Relaxed structures: P42/nmc ZrO2(001) on Fd-3m Gd2Ti2O7(100)

4 cells of ZrO2(001) on 1 of Gd2Ti2O7(100), with [010] along [011]; the film is strained by −0.4% and −0.4% in the plane and +0.3% along its normal. The learned potential PET-MAD placed the film on the substrate, for up to three pairs of terminations. DFT then relaxed up to 6 Å on each side of the interface, with the rest of the substrate held and the rest of the film rigid, and the same atoms of each slab alone.

The interface (16 Gd, 112 O, 16 Ti and 28 Zr atoms), relaxed in r2SCAN+rVV10:
172
Lattice="7.1646 0 0 0 7.1646 0 0 0 53.76" pbc="T T F"
O 5.03 2.014 6.705
O 5.033 5.145 6.701
Ti 4.949 3.58 7.61
Gd 5.477 7.16 7.62
O 3.422 3.583 8.738
O 3.854 -0.001 8.951
O 5.863 2.287 9.021
O 5.864 4.877 9.019
O 7.136 7.164 9.448
Gd 3.678 1.801 10.115
Gd 3.675 5.367 10.117
Ti 6.974 1.732 10.296
Ti 6.972 5.425 10.299
O 0.037 3.582 11.074
O 1.577 1.48 11.237
O 1.576 5.686 11.238
O 5.633 1.466 11.483
O 3.62 3.581 11.481
O 5.631 5.698 11.482
O 3.606 7.163 11.995
Ti 1.885 0 12.585
Gd 1.781 3.582 12.607
Gd 5.349 3.583 12.725
Ti 5.394 0 12.827
O 0 0 13.474
O 2.122 1.461 13.942
O 5.043 1.461 13.942
O 0 3.582 13.942
O 2.122 5.704 13.942
O 5.043 5.704 13.942
O 3.582 3.582 14.409
Gd 0 1.791 15.209
Ti 3.582 1.791 15.209
Gd 0 5.373 15.209
Ti 3.582 5.373 15.209
O 3.582 0 16.007
O 0 0 16.475
O 2.122 2.122 16.475
O 5.043 2.122 16.475
O 2.122 5.043 16.475
O 5.043 5.043 16.475
O 0 3.582 16.943
Gd 1.791 0 17.741
Gd 5.373 0 17.741
Ti 1.791 3.582 17.741
Ti 5.373 3.582 17.741
O 3.582 3.582 18.54
O 3.582 0 19.008
O 1.461 2.122 19.008
O 5.704 2.122 19.008
O 1.461 5.043 19.008
O 5.704 5.043 19.008
O 0 0 19.476
Ti 0 1.791 20.275
Gd 3.582 1.791 20.275
Ti 0 5.373 20.275
Gd 3.582 5.373 20.275
O 0 3.582 21.074
O 1.461 1.461 21.541
O 5.704 1.461 21.541
O 3.582 3.582 21.541
O 1.461 5.704 21.541
O 5.704 5.704 21.541
O 3.582 0 22.009
Ti 1.807 7.164 22.671
Gd 1.747 3.58 22.756
Ti 5.448 0.005 22.907
Gd 5.366 3.591 22.886
O 0.025 0 23.483
O 2.063 1.473 24.023
O 0.033 3.582 24.029
O 2.065 5.692 24.023
O 5.131 1.48 24.226
O 5.132 5.683 24.226
O 3.62 3.582 24.493
Ti 3.393 1.754 25.223
Ti 3.394 5.414 25.223
Gd 0.108 1.782 25.405
Gd 0.11 5.381 25.406
O 3.587 0 25.951
O 0.284 0 26.558
O 2.266 2.229 26.559
O 2.267 4.936 26.559
O 7.159 3.582 26.798
Gd 2.09 7.163 27.89
Ti 1.437 3.582 28.016
O 1.955 2.025 29.017
O 1.955 5.138 29.017
O 3.825 -0.001 29.418
O 0.058 3.581 29.422
O 4.116 3.582 29.466
O 0.296 7.164 29.474
Zr 3.777 1.851 30.432
Zr 3.777 5.313 30.434
Zr 0.358 1.772 30.504
Zr 0.358 5.391 30.503
O 5.63 1.763 31.317
O 5.632 5.4 31.317
O 2.074 1.792 31.599
O 2.072 5.37 31.599
O 0.278 3.58 32.045
O 0.288 0 32.062
O 3.831 3.582 32.051
O 3.834 7.161 32.063
Zr 5.635 3.579 33.025
Zr 5.625 7.162 33.015
Zr 2.056 3.58 33.131
Zr 2.082 7.162 33.119
O 5.631 1.794 34.039
O 5.632 5.366 34.039
O 2.054 1.789 34.165
O 2.054 5.371 34.165
O 0.253 3.579 34.646
O 3.851 3.579 34.65
O 0.244 7.161 34.661
O 3.859 7.161 34.653
Zr 0.262 1.788 35.685
Zr 3.844 1.788 35.685
Zr 0.262 5.37 35.685
Zr 3.844 5.37 35.685
O 2.053 1.788 36.73
O 5.635 1.788 36.73
O 2.053 5.37 36.73
O 5.635 5.37 36.73
O 0.262 3.579 37.25
O 3.844 3.579 37.25
O 0.262 7.161 37.25
O 3.844 7.161 37.25
Zr 2.053 3.579 38.294
Zr 5.635 3.579 38.294
Zr 2.053 7.161 38.294
Zr 5.635 7.161 38.294
O 2.053 1.788 39.338
O 5.635 1.788 39.338
O 2.053 5.37 39.338
O 5.635 5.37 39.338
O 0.262 3.579 39.858
O 3.844 3.579 39.858
O 0.262 7.161 39.858
O 3.844 7.161 39.858
Zr 0.262 1.788 40.903
Zr 3.844 1.788 40.903
Zr 0.262 5.37 40.903
Zr 3.844 5.37 40.903
O 2.053 1.79 41.916
O 5.635 1.79 41.916
O 2.053 5.372 41.916
O 5.635 5.372 41.916
O 0.263 3.581 42.517
O 3.845 3.581 42.517
O 0.263 7.163 42.517
O 3.845 7.163 42.517
Zr 2.052 3.574 43.527
Zr 5.634 3.574 43.527
Zr 2.052 7.157 43.527
Zr 5.634 7.157 43.527
O 2.069 1.784 44.503
O 5.651 1.784 44.503
O 2.069 5.367 44.503
O 5.651 5.367 44.503
O 0.282 3.576 45.228
O 3.864 3.576 45.228
O 0.282 7.158 45.228
O 3.864 7.158 45.228
Zr 0.282 1.785 46.172
Zr 3.865 1.785 46.172
Zr 0.282 5.367 46.172
Zr 3.865 5.367 46.172
O 2.073 1.788 47.124
O 5.655 1.788 47.124
O 2.073 5.37 47.124
O 5.655 5.37 47.124

The strained slab of P42/nmc ZrO2(001) alone (56 O and 28 Zr atoms), relaxed in r2SCAN+rVV10:
84
Lattice="7.1646 0 0 0 7.1646 0 0 0 30.72" pbc="T T F"
O 0.235 0.487 6.524
O 3.817 3.549 6.535
O 0.235 4.07 6.522
O 3.817 7.133 6.536
Zr 3.818 1.723 7.475
Zr 0.235 2.309 7.454
Zr 3.818 5.305 7.473
Zr 0.235 5.891 7.456
O 2.026 2.038 8.393
O 5.61 2.038 8.393
O 2.028 5.621 8.393
O 5.608 5.621 8.393
O 0.236 0.119 9.188
O 3.818 0.282 9.196
O 0.236 3.705 9.187
O 3.818 3.86 9.194
Zr 2.031 3.576 10.151
Zr 5.606 3.577 10.151
Zr 2.031 7.159 10.151
Zr 5.606 7.159 10.152
O 2.027 1.801 11.155
O 5.614 1.801 11.155
O 2.029 5.383 11.155
O 5.613 5.383 11.155
O 3.821 3.574 11.748
O 3.822 7.156 11.748
O 0.24 3.581 11.751
O 0.239 7.163 11.752
Zr 0.242 1.786 12.768
Zr 3.824 1.786 12.768
Zr 0.242 5.368 12.768
Zr 3.824 5.368 12.768
O 2.033 1.786 13.812
O 5.615 1.786 13.812
O 2.033 5.368 13.812
O 5.615 5.368 13.812
O 0.242 3.577 14.333
O 3.824 3.577 14.333
O 0.242 7.159 14.333
O 3.824 7.159 14.333
Zr 2.033 3.577 15.377
Zr 5.615 3.577 15.377
Zr 2.033 7.159 15.377
Zr 5.615 7.159 15.377
O 2.033 1.786 16.421
O 5.615 1.786 16.421
O 2.033 5.368 16.421
O 5.615 5.368 16.421
O 0.242 3.577 16.941
O 3.824 3.577 16.941
O 0.242 7.159 16.941
O 3.824 7.159 16.941
Zr 0.242 1.786 17.986
Zr 3.824 1.786 17.986
Zr 0.242 5.368 17.986
Zr 3.824 5.368 17.986
O 2.033 1.787 18.999
O 5.615 1.787 18.999
O 2.033 5.37 18.999
O 5.615 5.37 18.999
O 0.243 3.578 19.6
O 3.825 3.578 19.6
O 0.243 7.161 19.6
O 3.825 7.161 19.6
Zr 2.032 3.572 20.61
Zr 5.614 3.572 20.61
Zr 2.032 7.154 20.61
Zr 5.614 7.154 20.61
O 2.049 1.782 21.586
O 5.631 1.782 21.586
O 2.049 5.364 21.586
O 5.631 5.364 21.586
O 0.262 3.573 22.311
O 3.844 3.573 22.311
O 0.262 7.156 22.311
O 3.844 7.156 22.311
Zr 0.262 1.783 23.255
Zr 3.845 1.783 23.255
Zr 0.262 5.365 23.255
Zr 3.845 5.365 23.255
O 2.053 1.786 24.207
O 5.635 1.786 24.207
O 2.053 5.368 24.207
O 5.635 5.368 24.207

The interface (16 Gd, 112 O, 16 Ti and 28 Zr atoms), relaxed in r2SCAN+rVV10:
172
Lattice="7.1646 0 0 0 7.1646 0 0 0 53.76" pbc="T T F"
O 5.513 2.291 6.675
Gd 5.752 0.437 7.927
Ti 5.379 3.554 7.929
O 6.356 5.143 8.412
O 3.74 3.996 8.53
O 3.885 0.129 8.829
O 1.278 2.473 8.954
O 5.597 2.273 9.203
O 0.008 0.127 9.559
Gd 3.258 2.054 9.792
Ti 0.162 1.99 10.235
Ti 7.054 5.514 10.185
Gd 3.554 5.621 10.19
O 0 3.735 11.086
O 5.591 5.749 11.219
O 1.519 5.792 11.157
O 3.566 3.656 11.344
O 1.574 1.573 11.414
O 5.838 1.506 11.569
O 3.573 7.155 11.962
Gd 5.361 3.546 12.615
Ti 1.835 0.036 12.679
Ti 5.386 0.123 12.657
Gd 1.836 3.604 12.679
O 0 0 13.444
O 2.122 1.461 13.911
O 5.043 1.461 13.911
O 0 3.582 13.911
O 2.122 5.704 13.911
O 5.043 5.704 13.911
O 3.582 3.582 14.379
Gd 0 1.791 15.178
Ti 3.582 1.791 15.178
Gd 0 5.373 15.178
Ti 3.582 5.373 15.178
O 3.582 0 15.977
O 0 0 16.445
O 2.122 2.122 16.445
O 5.043 2.122 16.445
O 2.122 5.043 16.445
O 5.043 5.043 16.445
O 0 3.582 16.912
Gd 1.791 0 17.711
Gd 5.373 0 17.711
Ti 1.791 3.582 17.711
Ti 5.373 3.582 17.711
O 3.582 3.582 18.51
O 3.582 0 18.978
O 1.461 2.122 18.978
O 5.704 2.122 18.978
O 1.461 5.043 18.978
O 5.704 5.043 18.978
O 0 0 19.445
Ti 0 1.791 20.244
Gd 3.582 1.791 20.244
Ti 0 5.373 20.244
Gd 3.582 5.373 20.244
O 0 3.582 21.043
O 1.461 1.461 21.511
O 5.704 1.461 21.511
O 3.582 3.582 21.511
O 1.461 5.704 21.511
O 5.704 5.704 21.511
O 3.582 0 21.978
Ti 5.394 7.138 22.735
Gd 1.773 3.649 22.798
Gd 5.403 3.584 22.775
Ti 1.791 7.05 22.781
O 7.144 0.011 23.49
O 2.147 5.706 23.973
O 5.11 5.657 24.006
O 2.031 1.48 24.132
O 0.001 3.572 24.07
O 5.084 1.475 24.182
O 3.579 3.529 24.43
Gd 7.14 1.622 25.23
Ti 3.473 1.734 25.183
Ti 3.782 5.267 25.314
Gd 7.008 5.296 25.526
O 3.632 0.003 25.843
O 4.995 4.9 26.521
O 2.132 4.965 26.487
O 0.388 7.159 26.58
O 0.178 3.327 26.812
O 2.672 2.134 26.97
Ti 1.721 3.569 27.636
Gd 2.293 6.943 27.642
O 2.303 5.034 28.993
O 0.749 3.177 29.426
O 4.015 7.068 29.403
O 4.249 3.205 29.48
O 0.771 7.092 29.495
Zr 4.078 5.071 30.26
Zr 4.219 1.54 30.529
Zr 0.788 5.173 30.451
Zr 0.644 1.564 30.573
O 5.981 5.28 31.01
O 6.024 1.517 31.492
O 2.426 1.617 31.494
O 2.494 5.111 31.584
O 0.608 3.431 32.078
O 4.263 3.351 32.106
O 0.672 6.836 32.093
O 4.201 6.962 32.099
Zr 5.996 6.822 33.01
Zr 6.012 3.199 33.131
Zr 2.449 3.281 33.08
Zr 2.454 6.809 33.155
O 6.009 5.056 34.025
O 6.026 1.408 34.12
O 2.437 1.49 34.123
O 2.444 5.018 34.18
O 0.598 3.24 34.68
O 4.277 3.237 34.686
O 0.683 6.818 34.693
O 4.202 6.818 34.685
Zr 0.649 1.446 35.71
Zr 4.231 1.446 35.71
Zr 0.649 5.028 35.71
Zr 4.231 5.028 35.71
O 2.44 1.446 36.755
O 6.023 1.446 36.755
O 2.44 5.028 36.755
O 6.023 5.028 36.755
O 0.649 3.237 37.275
O 4.231 3.237 37.275
O 0.649 6.819 37.275
O 4.231 6.819 37.275
Zr 2.44 3.237 38.319
Zr 6.023 3.237 38.319
Zr 2.44 6.819 38.319
Zr 6.023 6.819 38.319
O 2.44 1.446 39.363
O 6.023 1.446 39.363
O 2.44 5.028 39.363
O 6.023 5.028 39.363
O 0.649 3.237 39.883
O 4.231 3.237 39.883
O 0.649 6.819 39.883
O 4.231 6.819 39.883
Zr 0.649 1.446 40.928
Zr 4.231 1.446 40.928
Zr 0.649 5.028 40.928
Zr 4.231 5.028 40.928
O 2.44 1.448 41.941
O 6.023 1.448 41.941
O 2.44 5.03 41.941
O 6.023 5.03 41.941
O 0.65 3.239 42.542
O 4.233 3.239 42.542
O 0.65 6.821 42.542
O 4.233 6.821 42.542
Zr 2.439 3.232 43.552
Zr 6.021 3.232 43.552
Zr 2.439 6.815 43.552
Zr 6.021 6.815 43.552
O 2.456 1.442 44.528
O 6.038 1.442 44.528
O 2.456 5.025 44.528
O 6.038 5.025 44.528
O 0.669 3.234 45.254
O 4.251 3.234 45.254
O 0.669 6.816 45.254
O 4.251 6.816 45.254
Zr 0.669 1.443 46.197
Zr 4.252 1.443 46.197
Zr 0.669 5.025 46.197
Zr 4.252 5.025 46.197
O 2.46 1.446 47.149
O 6.043 1.446 47.149
O 2.46 5.029 47.149
O 6.043 5.029 47.149
